LiSrAl3P4 (P-43m)

This crystal was derived from NaSrIn3P4 (P-43m; itself a randomly generated crystal) by replacing Na by Li, then replacing In by Al.

Method
Structure relaxed by PBEsol in the program VASP. Also run on that structure: the hybrid HSE06@PBE (GPAW). Relaxed separately: the machine-learned potential PET-OMat-S.

Computing times, on virtual CPUs of a shared server
Method | k-points | One run
PBEsol (VASP) | 5×5×5 | not given
HSE06@PBE (GPAW) | 3×3×3 | 64 s on 2 CPUs
PET-OMat-S | n/a | under 1 s on 1 CPU
One run is the wall time to compute the 9-atom cell from scratch, at fixed geometry with those k-points, plus any analysis of its bands, orbitals and charges, which differs between methods.

The formation energy's elemental references include orthorhombic P.

Structure
The crystal is cubic (P-43m). Its primitive cell in POSCAR format:
LiSrAl3P4
1.0
5.8472 0 0
0 5.8472 0
0 0 5.8472
Li P Sr Al
1 4 1 3
Direct
0.5 0.5 0.5
0.7274 0.7274 0.2726
0.2726 0.2726 0.2726
0.2726 0.7274 0.7274
0.7274 0.2726 0.7274
0 0 0
0.5 0.5 0
0.5 0 0.5
0 0.5 0.5

Sr has 4 P at 2.76 Å.

Properties
Band gap (eV): PBEsol gives 1.39, HSE06@PBE gives 2.18
Formation energy (eV/atom): PBEsol gives −0.533, PET-OMat-S gives −0.579
Volume per atom (Å³): PBEsol gives 22.21, PET-OMat-S gives 22.80
Bulk modulus (GPa): PET-OMat-S gives 58
Harmonic-mean electron mass (m_e): PBEsol gives 0.207
Harmonic-mean hole mass (m_e): PBEsol gives 1.23

In PBEsol the gap is indirect; the valence edge is mainly P p; the conduction edge is mainly P s and Al s.

Stability
At 0 K, PET-OMat-S finds no imaginary vibration in a supercell of 72 atoms.